Relaxed point defects in NaLiCuP (Pmn21)

Each is one defect in a periodic cell, named by the atoms that it adds and removes. Nearby atoms may have rearranged, and its site needn't be the most stable one. Unless it was free, the lattice is the bulk crystal's, which may come from another functional.

One Cu vacancy (Cu15Li16Na16P16, net moment 1 μB), relaxed in r2SCAN:
63
Lattice="0 0 11.2446 -8.129 -6.8121 -5.6223 8.129 -6.8121 5.6223" pbc="T T T"
Li -6.6 -7.646 -3.966
Na -2.52 -2.53 -1.608
Na -2.443 -9.265 -1.413
Li -5.611 -5.904 -1.172
Li -2.565 -5.945 -1.166
P -4.124 -4.092 -0.051
Cu -4.056 -9.19 1.325
Cu -4.064 -5.797 1.316
Na -1.625 -4.233 1.267
Na 1.625 -4.233 1.267
Na -1.64 -11.122 1.438
Na 1.64 -11.122 1.438
Li -6.587 -7.623 1.613
Li -1.5 -7.574 1.709
Li 1.5 -7.574 1.709
P -4.037 -7.435 2.7
P 0 -9.366 2.832
P 0 -2.682 2.851
Cu 0 -4.583 4.04
Cu 0 -11.149 4.122
Na -2.458 -2.461 4.173
Na 2.458 -2.461 4.173
Cu 0 -0.936 4.155
Na -2.247 -8.973 4.397
Na 2.247 -8.973 4.397
Li -2.575 -5.893 4.359
Li 2.575 -5.893 4.359
Li -5.598 -5.992 4.492
Li 5.598 -5.992 4.492
P 0 -6.45 5.234
P 0 -12.904 5.51
P -4.057 -4.16 5.605
P 4.057 -4.16 5.605
Na -1.529 -4.396 6.825
Na 1.529 -4.396 6.825
Na -1.612 -11.148 7.025
Na 1.612 -11.148 7.025
Cu -4.048 -9.169 6.961
Cu 4.048 -9.169 6.961
Cu -4.033 -5.857 6.963
Cu 4.033 -5.857 6.963
Li -1.521 -7.639 7.308
Li 1.521 -7.639 7.308
Li 6.6 -7.646 7.279
P 0 -2.639 8.346
P 0 -9.443 8.44
P -4.063 -7.456 8.381
P 4.063 -7.456 8.381
Na 2.52 -2.53 9.637
Cu 0 -4.396 9.711
Cu 0 -11.212 9.804
Na 2.443 -9.265 9.831
Cu 0 -7.713 9.764
Cu 0 -0.971 9.766
Li 2.565 -5.945 10.079
Li 5.611 -5.904 10.072
P 0 -12.966 11.178
P 0 -6.091 11.154
P 4.124 -4.092 11.194
Cu 4.056 -9.19 12.569
Cu 4.064 -5.797 12.561
Li 6.587 -7.623 12.858
P 4.037 -7.435 13.945
